Relaxed structures from a DFT study of O on C's site at the 90° Shockley partial in C (Fd-3m)

They can include metastable forms and reference structures, such as a clean host or a free molecule. Learned potentials proposed many of the starting structures, and made any amorphous part.

The defect in the perfect supercell (C575O, charge +2), relaxed in r2SCAN:
576
Lattice="13.0796 -12.3316 0 13.0796 12.3316 0 0 0 10.0687" pbc="T T T"
C 13.079 -10.79 0
C 14.533 -10.277 0
C 10.173 -8.732 0
C 14.53 -8.736 0
C 11.626 -8.22 0
C 15.984 -8.224 0.001
C 7.266 -6.678 0
C 11.625 -6.679 0
C 15.979 -6.683 0.001
C 8.72 -6.165 0
C 13.078 -6.166 0
C 17.432 -6.171 0.002
C 8.719 -4.624 0
C 13.077 -4.625 0
C 17.421 -4.632 -0.001
C 5.813 -4.11 0
C 10.172 -4.11 0
C 14.53 -4.111 0.001
C 18.89 -4.109 0.005
C 5.813 -2.569 0
C 10.173 -2.569 0
C 14.531 -2.569 0
C 23.252 -2.565 0.006
C 2.908 -2.055 0
C 7.266 -2.056 0
C 11.626 -2.055 0
C 15.984 -2.055 0
C 20.344 -2.054 0.005
C 2.907 -0.514 0
C 7.266 -0.515 0
C 11.626 -0.514 0
C 15.985 -0.513 0
C 20.347 -0.494 -0.001
C 24.707 -0.512 0.001
C 0.001 0 0
C 4.36 -0.001 0
C 8.72 -0.001 0
C 13.079 -0.001 0
C 17.438 0.002 0
C 21.801 0.009 0.002
C 4.359 1.54 0
C 8.72 1.54 0
C 13.08 1.54 0
C 17.439 1.543 0
C 21.8 1.55 0.001
C 5.813 2.053 0
C 10.173 2.053 0
C 14.533 2.055 0
C 18.892 2.058 0.001
C 23.254 2.059 0.001
C 5.811 3.595 0.001
C 10.175 3.595 0
C 14.534 3.596 0
C 18.893 3.599 0
C 7.266 4.107 0
C 11.629 4.108 0
C 15.987 4.11 0
C 20.346 4.113 0
C 11.631 5.648 0.001
C 7.263 5.651 0.006
C 15.987 5.652 0
C 13.083 6.164 0
C 17.44 6.166 0
C 13.082 7.706 0
C 17.44 7.707 0
C 14.535 8.221 0
C 14.534 9.762 0
C 11.629 10.278 0
C 8.78 7.664 0.094
C 12.354 -10.276 1.259
C 12.352 -8.734 1.259
C 16.711 -8.737 1.259
C 9.446 -8.219 1.259
C 13.805 -8.222 1.259
C 9.446 -6.678 1.259
C 13.804 -6.68 1.259
C 18.162 -6.684 1.26
C 6.54 -6.165 1.259
C 10.899 -6.165 1.259
C 15.256 -6.167 1.26
C 6.54 -4.624 1.259
C 10.899 -4.624 1.259
C 15.256 -4.626 1.258
C 19.619 -4.633 1.259
C 7.993 -4.11 1.259
C 12.352 -4.11 1.259
C 16.71 -4.11 1.261
C 21.069 -4.108 1.261
C 3.634 -2.569 1.258
C 7.993 -2.569 1.258
C 12.352 -2.569 1.259
C 16.711 -2.569 1.258
C 21.08 -2.566 1.259
C 5.087 -2.056 1.258
C 9.446 -2.056 1.258
C 13.805 -2.055 1.259
C 18.165 -2.055 1.259
C 22.529 -2.051 1.262
C 0.727 -0.514 1.259
C 5.086 -0.514 1.258
C 9.446 -0.514 1.258
C 13.806 -0.514 1.259
C 18.166 -0.513 1.258
C 22.528 -0.509 1.26
C 2.181 0 1.258
C 6.54 -0.001 1.258
C 10.9 -0.001 1.258
C 15.259 0 1.259
C 19.618 0.003 1.261
C 23.981 0.002 1.259
C 2.179 1.541 1.259
C 6.539 1.54 1.259
C 10.9 1.54 1.258
C 15.26 1.541 1.259
C 19.62 1.546 1.258
C 23.98 1.544 1.259
C 3.633 2.054 1.259
C 7.993 2.053 1.258
C 12.354 2.054 1.258
C 16.713 2.056 1.259
C 21.073 2.059 1.26
C 7.993 3.595 1.259
C 12.355 3.595 1.259
C 16.713 3.597 1.259
C 21.073 3.6 1.259
C 5.085 4.107 1.259
C 9.447 4.105 1.258
C 13.808 4.109 1.259
C 18.166 4.112 1.259
C 9.455 5.645 1.27
C 13.809 5.651 1.259
C 18.167 5.653 1.259
C 6.537 6.161 1.262
C 10.906 6.161 1.261
C 15.261 6.165 1.258
C 10.909 7.701 1.27
C 15.261 7.707 1.258
C 12.358 8.222 1.258
C 16.714 8.221 1.258
C 12.354 9.763 1.259
C 13.808 10.277 1.258
C 13.08 -10.79 2.517
C 14.533 -10.277 2.517
C 10.173 -8.733 2.517
C 14.532 -8.736 2.517
C 11.626 -8.22 2.517
C 15.985 -8.223 2.517
C 7.266 -6.678 2.517
C 11.625 -6.679 2.517
C 15.984 -6.681 2.518
C 8.72 -6.165 2.517
C 13.078 -6.166 2.517
C 17.437 -6.168 2.518
C 8.719 -4.624 2.517
C 13.078 -4.625 2.517
C 17.438 -4.627 2.517
C 5.813 -4.11 2.517
C 10.172 -4.11 2.517
C 14.532 -4.11 2.518
C 18.891 -4.11 2.518
C 5.813 -2.569 2.517
C 10.173 -2.569 2.517
C 14.532 -2.569 2.517
C 18.893 -2.57 2.517
C 23.256 -2.568 2.519
C 2.908 -2.055 2.517
C 7.266 -2.056 2.517
C 11.626 -2.055 2.517
C 15.986 -2.055 2.517
C 20.345 -2.054 2.518
C 2.907 -0.514 2.517
C 7.266 -0.515 2.517
C 11.626 -0.514 2.517
C 15.986 -0.514 2.517
C 20.348 -0.512 2.517
C 24.707 -0.512 2.518
C 0.001 0.001 2.517
C 4.36 -0.001 2.517
C 8.72 -0.001 2.517
C 13.08 -0.001 2.517
C 17.439 0 2.517
C 21.8 0.003 2.518
C 4.359 1.54 2.517
C 8.72 1.54 2.517
C 13.08 1.54 2.517
C 17.44 1.542 2.517
C 21.8 1.544 2.518
C 5.813 2.053 2.517
C 10.173 2.053 2.517
C 14.533 2.054 2.517
C 18.892 2.056 2.518
C 23.253 2.057 2.517
C 5.812 3.594 2.518
C 10.175 3.594 2.518
C 14.534 3.596 2.517
C 18.893 3.598 2.517
C 7.266 4.107 2.518
C 11.629 4.107 2.517
C 15.987 4.11 2.517
C 20.346 4.112 2.517
C 7.266 5.648 2.519
C 11.632 5.648 2.519
C 15.988 5.652 2.517
C 8.721 6.161 2.521
C 13.083 6.164 2.517
C 17.44 6.166 2.517
C 8.729 7.7 2.526
C 13.083 7.706 2.518
C 17.44 7.707 2.517
C 10.178 8.221 2.521
C 14.535 8.221 2.517
C 14.534 9.762 2.517
C 11.629 10.278 2.518
C 12.353 -10.276 3.776
C 12.352 -8.734 3.776
C 16.711 -8.737 3.776
C 9.446 -8.22 3.776
C 13.806 -8.221 3.776
C 9.446 -6.679 3.776
C 13.805 -6.68 3.776
C 18.164 -6.682 3.776
C 6.54 -6.165 3.776
C 10.899 -6.165 3.776
C 15.258 -6.167 3.776
C 6.54 -4.624 3.776
C 10.899 -4.624 3.776
C 15.258 -4.625 3.776
C 19.62 -4.627 3.776
C 7.993 -4.11 3.776
C 12.352 -4.11 3.776
C 16.712 -4.111 3.776
C 21.07 -4.109 3.776
C 3.634 -2.569 3.776
C 7.993 -2.569 3.776
C 12.353 -2.569 3.776
C 16.712 -2.57 3.776
C 21.075 -2.568 3.776
C 5.087 -2.056 3.776
C 9.446 -2.056 3.776
C 13.806 -2.055 3.776
C 18.165 -2.055 3.776
C 22.528 -2.053 3.776
C 0.728 -0.514 3.776
C 5.086 -0.514 3.776
C 9.446 -0.514 3.776
C 13.806 -0.514 3.776
C 18.166 -0.514 3.776
C 22.528 -0.512 3.776
C 2.181 0 3.776
C 6.54 -0.001 3.776
C 10.9 -0.001 3.776
C 15.259 0 3.776
C 19.619 0.001 3.776
C 23.981 0.002 3.776
C 2.18 1.541 3.776
C 6.539 1.54 3.776
C 10.9 1.54 3.776
C 15.26 1.541 3.776
C 19.62 1.543 3.776
C 23.98 1.543 3.776
C 3.633 2.054 3.776
C 7.993 2.053 3.776
C 12.354 2.053 3.776
C 16.713 2.055 3.776
C 21.073 2.057 3.776
C 7.994 3.594 3.776
C 12.355 3.594 3.776
C 16.714 3.597 3.776
C 21.073 3.599 3.776
C 5.085 4.108 3.776
C 9.447 4.106 3.776
C 13.808 4.109 3.776
C 18.166 4.111 3.776
C 9.45 5.647 3.776
C 13.809 5.65 3.776
C 18.167 5.652 3.776
C 6.538 6.163 3.776
C 10.903 6.163 3.776
C 15.262 6.165 3.776
C 10.906 7.705 3.776
C 15.261 7.707 3.776
C 12.357 8.221 3.776
C 16.714 8.221 3.776
C 12.356 9.763 3.776
C 13.808 10.277 3.776
C 13.08 -10.79 5.034
C 14.533 -10.277 5.034
C 10.173 -8.733 5.034
C 14.532 -8.736 5.034
C 11.626 -8.22 5.034
C 15.985 -8.223 5.034
C 7.266 -6.678 5.034
C 11.625 -6.679 5.034
C 15.984 -6.681 5.034
C 8.72 -6.165 5.034
C 13.078 -6.166 5.034
C 17.437 -6.168 5.033
C 8.719 -4.624 5.034
C 13.078 -4.625 5.034
C 17.438 -4.627 5.034
C 5.813 -4.11 5.034
C 10.173 -4.11 5.034
C 14.532 -4.11 5.034
C 18.891 -4.11 5.034
C 5.813 -2.569 5.034
C 10.173 -2.569 5.034
C 14.532 -2.569 5.034
C 18.893 -2.57 5.035
C 23.256 -2.568 5.032
C 2.908 -2.055 5.034
C 7.266 -2.056 5.034
C 11.626 -2.055 5.034
C 15.986 -2.055 5.034
C 20.345 -2.054 5.034
C 2.907 -0.514 5.034
C 7.266 -0.515 5.034
C 11.626 -0.514 5.034
C 15.986 -0.514 5.034
C 20.348 -0.512 5.034
C 24.707 -0.512 5.034
C 0.001 0.001 5.034
C 4.36 -0.001 5.034
C 8.72 -0.001 5.034
C 13.08 -0.001 5.034
C 17.439 0 5.034
C 21.8 0.003 5.033
C 4.359 1.54 5.034
C 8.72 1.54 5.034
C 13.08 1.54 5.034
C 17.44 1.542 5.034
C 21.8 1.544 5.034
C 5.813 2.053 5.034
C 10.173 2.053 5.035
C 14.533 2.054 5.034
C 18.892 2.056 5.034
C 23.253 2.057 5.034
C 5.812 3.594 5.034
C 10.175 3.594 5.033
C 14.534 3.596 5.034
C 18.893 3.598 5.034
C 7.266 4.107 5.034
C 11.629 4.107 5.034
C 15.987 4.11 5.034
C 20.346 4.112 5.034
C 7.266 5.648 5.032
C 11.632 5.648 5.032
C 15.988 5.652 5.034
C 8.721 6.161 5.031
C 13.083 6.164 5.034
C 17.44 6.166 5.034
C 8.729 7.7 5.025
C 13.083 7.706 5.033
C 17.44 7.707 5.034
C 10.178 8.221 5.031
C 14.535 8.221 5.035
C 14.534 9.762 5.034
C 11.629 10.278 5.034
C 12.354 -10.276 6.293
C 12.352 -8.734 6.293
C 16.711 -8.737 6.292
C 9.446 -8.219 6.293
C 13.805 -8.222 6.293
C 9.446 -6.678 6.293
C 13.804 -6.68 6.292
C 18.162 -6.684 6.291
C 6.54 -6.165 6.293
C 10.899 -6.165 6.293
C 15.256 -6.167 6.292
C 6.54 -4.624 6.293
C 10.899 -4.624 6.293
C 15.256 -4.626 6.293
C 19.619 -4.633 6.292
C 7.993 -4.11 6.293
C 12.352 -4.11 6.293
C 16.71 -4.11 6.29
C 21.069 -4.108 6.291
C 3.634 -2.569 6.293
C 7.993 -2.569 6.293
C 12.352 -2.569 6.293
C 16.711 -2.569 6.294
C 21.08 -2.566 6.292
C 5.087 -2.056 6.293
C 9.446 -2.056 6.293
C 13.805 -2.055 6.293
C 18.165 -2.055 6.292
C 22.529 -2.051 6.29
C 0.727 -0.514 6.293
C 5.086 -0.514 6.293
C 9.446 -0.514 6.293
C 13.806 -0.514 6.293
C 18.166 -0.513 6.294
C 22.528 -0.509 6.291
C 2.181 0 6.293
C 6.54 -0.001 6.293
C 10.9 -0.001 6.293
C 15.259 0 6.293
C 19.618 0.002 6.29
C 23.981 0.002 6.292
C 2.179 1.541 6.293
C 6.539 1.54 6.293
C 10.9 1.54 6.293
C 15.26 1.541 6.293
C 19.62 1.546 6.293
C 23.98 1.544 6.292
C 3.633 2.054 6.293
C 7.993 2.053 6.293
C 12.354 2.054 6.293
C 16.713 2.056 6.293
C 21.073 2.059 6.292
C 7.993 3.595 6.292
C 12.355 3.595 6.293
C 16.713 3.597 6.293
C 21.073 3.6 6.292
C 5.085 4.107 6.292
C 9.447 4.105 6.293
C 13.808 4.109 6.293
C 18.166 4.112 6.293
C 9.455 5.645 6.281
C 13.809 5.651 6.293
C 18.167 5.653 6.293
C 6.537 6.161 6.29
C 10.906 6.161 6.29
C 15.261 6.165 6.293
C 10.909 7.701 6.281
C 15.261 7.707 6.293
C 12.358 8.222 6.293
C 16.714 8.221 6.293
C 12.354 9.763 6.292
C 13.808 10.277 6.293
C 17.432 -6.171 7.549
C 18.891 -4.109 7.547
C 23.252 -2.565 7.545
C 20.344 -2.054 7.547
C 21.801 0.009 7.549
C 7.263 5.651 7.545
C 8.78 7.664 7.456
C 13.079 -10.79 7.551
C 14.533 -10.277 7.551
C 10.173 -8.732 7.551
C 14.53 -8.736 7.551
C 11.626 -8.22 7.551
C 15.984 -8.224 7.551
C 7.266 -6.678 7.551
C 11.625 -6.679 7.551
C 15.979 -6.683 7.55
C 8.72 -6.165 7.551
C 13.078 -6.166 7.551
C 8.719 -4.624 7.551
C 13.077 -4.625 7.551
C 17.421 -4.632 7.552
C 5.813 -4.11 7.551
C 10.172 -4.11 7.551
C 14.53 -4.111 7.551
C 5.813 -2.569 7.551
C 10.173 -2.569 7.551
C 14.531 -2.569 7.551
C 18.889 -2.566 7.557
C 2.908 -2.055 7.551
C 7.266 -2.056 7.551
C 11.626 -2.055 7.551
C 15.984 -2.054 7.551
C 2.907 -0.514 7.551
C 7.266 -0.515 7.551
C 11.626 -0.514 7.551
C 15.985 -0.513 7.551
C 20.347 -0.494 7.552
C 24.707 -0.512 7.551
C 0.001 0 7.551
C 4.36 -0.001 7.551
C 8.72 -0.001 7.551
C 13.079 -0.001 7.551
C 17.438 0.002 7.551
C 4.359 1.54 7.551
C 8.72 1.54 7.551
C 13.08 1.54 7.551
C 17.439 1.543 7.551
C 21.8 1.55 7.55
C 5.813 2.053 7.551
C 10.173 2.053 7.552
C 14.533 2.055 7.551
C 18.892 2.058 7.551
C 23.254 2.059 7.551
C 5.811 3.595 7.551
C 10.175 3.595 7.551
C 14.534 3.596 7.551
C 18.893 3.599 7.551
C 7.266 4.107 7.552
C 11.629 4.108 7.551
C 15.987 4.11 7.551
C 20.346 4.113 7.551
C 11.631 5.648 7.55
C 15.987 5.652 7.551
C 8.72 6.156 7.553
C 13.083 6.164 7.551
C 17.44 6.166 7.551
C 13.082 7.706 7.551
C 17.44 7.707 7.551
C 10.181 8.223 7.553
C 14.535 8.221 7.552
C 14.534 9.762 7.551
C 11.629 10.278 7.552
C 12.354 -10.276 8.81
C 12.352 -8.734 8.81
C 16.709 -8.737 8.81
C 9.447 -8.219 8.81
C 13.805 -8.222 8.81
C 9.446 -6.678 8.81
C 13.803 -6.681 8.81
C 18.146 -6.688 8.81
C 6.54 -6.165 8.81
C 10.899 -6.165 8.81
C 15.255 -6.167 8.81
C 19.485 -4.676 8.81
C 6.54 -4.624 8.81
C 10.899 -4.624 8.81
C 15.252 -4.626 8.81
C 7.993 -4.11 8.81
C 12.352 -4.11 8.81
C 16.704 -4.111 8.81
O 21.09 -4.125 8.81
C 3.634 -2.569 8.81
C 7.993 -2.569 8.81
C 12.352 -2.569 8.81
C 16.708 -2.568 8.81
C 21.076 -2.422 8.81
C 5.087 -2.056 8.81
C 9.446 -2.056 8.81
C 13.805 -2.055 8.81
C 18.161 -2.052 8.81
C 22.534 -2.051 8.81
C 0.727 -0.514 8.81
C 5.087 -0.514 8.81
C 9.446 -0.514 8.81
C 13.806 -0.514 8.81
C 18.164 -0.51 8.81
C 22.527 -0.492 8.81
C 2.181 0 8.81
C 6.54 -0.001 8.81
C 10.9 -0.001 8.81
C 15.259 0 8.81
C 19.616 0.008 8.81
C 23.984 0.003 8.81
C 2.179 1.541 8.81
C 6.54 1.54 8.81
C 10.9 1.54 8.81
C 15.26 1.542 8.81
C 19.618 1.549 8.81
C 23.98 1.546 8.81
C 3.633 2.053 8.81
C 7.993 2.053 8.81
C 12.354 2.054 8.81
C 16.712 2.056 8.81
C 21.073 2.06 8.81
C 7.993 3.595 8.81
C 12.355 3.595 8.81
C 16.713 3.597 8.81
C 21.073 3.601 8.81
C 5.085 4.104 8.81
C 9.447 4.107 8.81
C 13.808 4.109 8.81
C 18.166 4.112 8.81
C 9.455 5.65 8.81
C 13.809 5.65 8.81
C 18.167 5.653 8.81
C 6.538 6.156 8.81
C 10.905 6.161 8.81
C 15.261 6.165 8.81
C 10.904 7.7 8.81
C 15.261 7.707 8.81
C 12.357 8.221 8.81
C 16.714 8.221 8.81
C 12.354 9.762 8.81
C 13.808 10.277 8.81
C 18.889 -2.566 10.063
C 8.72 6.156 10.067
C 10.181 8.223 10.067
